Relaxed structures: Im-3m Nb(111) on P63/mmc Tm(0001)

4 cells of Nb(111) on 7 of Tm(0001), with [01-1] along [5-4-10]; the film is strained by +0.7% and +0.7% in the plane and −1.1% along its normal. The learned potential PET-MAD placed the film on the substrate, for up to three pairs of terminations. DFT then relaxed up to 6 Å on each side of the interface, with the rest of the substrate held and the rest of the film rigid, and the same atoms of each slab alone.

The interface (Nb52Tm35), relaxed in r2SCAN+rVV10:
87
Lattice="-1.7739 9.2176 0 -7.0957 -6.1451 0 0 0 38.4" pbc="T T F"
Tm -7.095 -2.062 6.939
Tm -3.547 -2.062 6.939
Tm -5.321 1.011 6.939
Tm -1.773 1.011 6.939
Tm -7.095 4.083 6.939
Tm -3.547 4.083 6.939
Tm -1.773 7.156 6.939
Tm -7.095 -4.099 9.725
Tm -5.321 -1.027 9.725
Tm -1.773 -1.027 9.725
Tm -7.095 2.046 9.725
Tm -3.547 2.046 9.725
Tm -5.321 5.118 9.725
Tm -1.773 5.118 9.725
Tm -7.096 -2.048 12.623
Tm -3.548 -2.048 12.623
Tm -5.322 1.024 12.623
Tm -1.774 1.024 12.623
Tm -7.096 4.097 12.623
Tm -3.548 4.097 12.623
Tm -1.774 7.169 12.623
Tm -7.147 -3.996 15.223
Tm -1.662 -1.033 15.233
Tm -3.624 1.983 15.215
Tm -5.338 5.132 15.243
Tm -1.86 5.156 15.643
Tm -5.332 -1.1 15.676
Tm -7.032 2.107 15.682
Tm -1.818 1.024 17.597
Tm -5.527 -4.493 18.109
Tm -3.008 -2.191 18.105
Tm -4.04 3.67 18.096
Tm -7.754 -2.059 18.764
Tm -5.06 0.554 18.777
Tm -1.569 7.714 18.752
Nb -1.877 1.123 20.418
Nb -5.262 -2.074 20.466
Nb -6.316 2.717 20.463
Nb -2.861 5.604 20.467
Nb -6.394 -4.566 21.081
Nb -2.69 -1.396 21.058
Nb -7.184 0.026 21.119
Nb -3.62 3.027 21.099
Nb -5.412 5.17 21.906
Nb -4.563 0.579 22.003
Nb -0.952 3.65 21.988
Nb -1.861 8.209 21.986
Nb -1.871 1.072 23.048
Nb -5.407 -2 23.06
Nb -6.322 2.607 23.062
Nb -2.751 5.666 23.06
Nb -6.293 -4.562 23.94
Nb -2.752 -1.505 23.942
Nb -3.666 3.124 23.944
Nb -7.188 0.049 23.953
Nb -4.511 0.56 24.914
Nb -0.985 3.611 24.91
Nb -5.413 5.171 24.891
Nb -1.89 8.252 24.905
Nb -5.425 -2.02 25.82
Nb -1.877 1.053 25.82
Nb -6.311 2.589 25.82
Nb -2.764 5.661 25.82
Nb -6.312 -4.581 26.756
Nb -2.765 -1.509 26.756
Nb -7.199 0.027 26.756
Nb -3.652 3.1 26.756
Nb -4.54 0.539 27.703
Nb -0.992 3.611 27.703
Nb -5.427 5.147 27.703
Nb -1.879 8.22 27.703
Nb -5.428 -2.02 28.608
Nb -1.88 1.052 28.608
Nb -6.315 2.589 28.608
Nb -2.767 5.661 28.608
Nb -6.311 -4.577 29.662
Nb -2.763 -1.504 29.662
Nb -7.198 0.032 29.662
Nb -3.65 3.104 29.662
Nb -4.535 0.544 30.458
Nb -0.987 3.617 30.458
Nb -5.422 5.153 30.458
Nb -1.874 8.225 30.458
Nb -5.428 -2.018 31.143
Nb -1.88 1.054 31.143
Nb -6.315 2.591 31.143
Nb -2.767 5.663 31.143

The strained slab of Im-3m Nb(111) alone (Nb52), relaxed in r2SCAN+rVV10:
52
Lattice="-1.7739 9.2176 0 -7.0957 -6.1451 0 0 0 24" pbc="T T F"
Nb -5.427 -1.981 6.71
Nb -1.879 1.092 6.71
Nb -6.314 2.628 6.71
Nb -2.766 5.701 6.71
Nb -6.317 -4.554 7.397
Nb -2.77 -1.482 7.397
Nb -7.204 0.055 7.397
Nb -3.656 3.127 7.397
Nb -4.538 0.581 8.181
Nb -0.99 3.653 8.181
Nb -5.425 5.189 8.181
Nb -1.877 8.262 8.181
Nb -5.427 -1.986 9.246
Nb -1.879 1.087 9.246
Nb -6.314 2.623 9.246
Nb -2.766 5.695 9.246
Nb -6.315 -4.551 10.131
Nb -2.768 -1.479 10.131
Nb -7.202 0.058 10.131
Nb -3.654 3.13 10.131
Nb -4.54 0.575 11.073
Nb -0.992 3.648 11.073
Nb -5.427 5.184 11.073
Nb -1.879 8.257 11.073
Nb -5.434 -2.005 12.002
Nb -1.886 1.067 12.002
Nb -6.321 2.604 12.002
Nb -2.773 5.676 12.002
Nb -6.322 -4.566 12.938
Nb -2.774 -1.494 12.938
Nb -7.209 0.042 12.938
Nb -3.661 3.115 12.938
Nb -4.549 0.554 13.884
Nb -1.001 3.626 13.884
Nb -5.436 5.162 13.884
Nb -1.888 8.235 13.884
Nb -5.437 -2.005 14.79
Nb -1.889 1.067 14.79
Nb -6.324 2.603 14.79
Nb -2.776 5.676 14.79
Nb -6.32 -4.562 15.843
Nb -2.772 -1.49 15.843
Nb -7.207 0.047 15.843
Nb -3.659 3.119 15.843
Nb -4.545 0.559 16.64
Nb -0.997 3.631 16.64
Nb -5.431 5.168 16.64
Nb -1.884 8.24 16.64
Nb -5.437 -2.003 17.324
Nb -1.889 1.069 17.324
Nb -6.324 2.606 17.324
Nb -2.776 5.678 17.324
